Relaxed crystal structures

TaNb2N5 (Cmcm), relaxed in r2SCANh:
{"group": "Cmcm", "cell": {"a": 3.854, "b": 10.278, "c": 10.296}, "sites": [["Ta", "4c", 0, 0.1991, 0.25], ["Nb", "8f", 0, 0.1314, 0.5601], ["N", "4c", 0, 0.7613, 0.25], ["N", "8f", 0, 0.0465, 0.1185], ["N", "8f", 0, 0.3075, 0.0759]]}

Ti2TaO2N3 (Cmcm), relaxed in r2SCANh:
{"group": "Cmcm", "cell": {"a": 3.878, "b": 9.736, "c": 9.957}, "sites": [["Ta", "4c", 0, 0.199, 0.25], ["Ti", "8f", 0, 0.1465, 0.5599], ["N", "4c", 0, 0.7604, 0.25], ["O", "8f", 0, 0.0438, 0.1176], ["N", "8f", 0, 0.3076, 0.0717]]}

CeTaN3 (Pnma), relaxed in r2SCANh:
{"group": "Pnma", "cell": {"a": 5.676, "b": 7.928, "c": 5.57}, "sites": [["Ce", "4c", 0.0439, 0.25, 0.4935], ["Ta", "4a", 0, 0, 0], ["N", "4c", 0.4688, 0.25, 0.6027], ["N", "8d", 0.1964, 0.5531, 0.6975]]}

TiTa2ON4 (Pmma), relaxed in r2SCANh:
{"group": "Pmma", "cell": {"a": 10.142, "b": 3.868, "c": 9.986}, "sites": [["Ta", "2e", 0.25, 0, 0.191], ["Ti", "4i", 0.5643, 0, 0.141], ["O", "4i", 0.1172, 0, 0.0431], ["N", "2e", 0.25, 0, 0.7704], ["N", "4i", 0.0739, 0, 0.3013], ["Ta", "2f", 0.25, 0.5, 0.705], ["Ta", "4j", 0.5566, 0.5, 0.6379], ["N", "4j", 0.1198, 0.5, 0.5468], ["N", "2f", 0.25, 0.5, 0.2528], ["N", "4j", 0.0734, 0.5, 0.8136]]}

Nb3N5 (Cmcm), relaxed in r2SCANh:
{"group": "Cmcm", "cell": {"a": 3.85, "b": 10.288, "c": 10.298}, "sites": [["Nb", "4c", 0, 0.2008, 0.25], ["Nb", "8f", 0, 0.131, 0.5597], ["N", "4c", 0, 0.7637, 0.25], ["N", "8f", 0, 0.0467, 0.1187], ["N", "8f", 0, 0.3076, 0.0751]]}

Mg2TaN3 (Fddd), relaxed in r2SCANh:
{"group": "Fddd", "origin": 2, "cell": {"a": 6.148, "b": 8.74, "c": 18.451}, "sites": [["Ta", "16g", 0.125, 0.125, 0.7092], ["Mg", "16g", 0.125, 0.125, 0.044], ["Mg", "16g", 0.125, 0.125, 0.8775], ["N", "16e", 0.859, 0.125, 0.125], ["N", "32h", 0.6316, 0.365, 0.0377]]}

Cd2TaN3 (Cmc21), relaxed in r2SCANh:
{"group": "Cmc2_1", "cell": {"a": 10.501, "b": 6.148, "c": 5.684}, "sites": [["Cd", "8b", 0.1672, 0.3369, 0.01], ["Ta", "4a", 0, 0.1605, 0.5041], ["N", "8b", 0.1479, 0.3153, 0.406], ["N", "4a", 0, 0.1301, 0.8522]]}

LaTaON2 (Pna21), relaxed in r2SCANh:
{"group": "Pna2_1", "cell": {"a": 5.681, "b": 5.697, "c": 8.186}, "sites": [["La", "4a", 0.022, 0.9995, 0.25], ["Ta", "4a", 0.4948, 0.0139, -0.0056], ["N", "4a", 0.4899, 0.0673, 0.2624], ["O", "4a", 0.2897, 0.7158, 0.0487], ["N", "4a", 0.7169, 0.2832, 0.9773]]}

TaNb2N5 (Cmc21), relaxed in r2SCANh:
{"group": "Cmc2_1", "cell": {"a": 3.856, "b": 10.271, "c": 10.289}, "sites": [["Nb", "4a", 0, 0.1992, 0.25], ["Ta", "4a", 0, 0.1332, 0.5606], ["Nb", "4a", 0, 0.131, 0.9412], ["N", "4a", 0, 0.7647, 0.2493], ["N", "4a", 0, 0.0473, 0.1195], ["N", "4a", 0, 0.0466, 0.3821], ["N", "4a", 0, 0.3089, 0.0752], ["N", "4a", 0, 0.3062, 0.4269]]}

TaNb2N5 (C2/m), relaxed in r2SCANh:
{"group": "C2/m", "cell": {"a": 10.828, "b": 3.984, "c": 9.604, "beta": 95.55}, "sites": [["Nb", "4i", 0.1357, 0, 0.0334], ["Ta", "4i", 0.7589, 0, 0.2729], ["Nb", "4i", 0.0666, 0, 0.3687], ["N", "4i", 0.6921, 0, 0.06], ["N", "4i", 0.2296, 0, 0.252], ["N", "4i", 0.6084, 0, 0.3618], ["N", "4i", 0.9717, 0, 0.1382], ["N", "4i", 0.8962, 0, 0.4238]]}
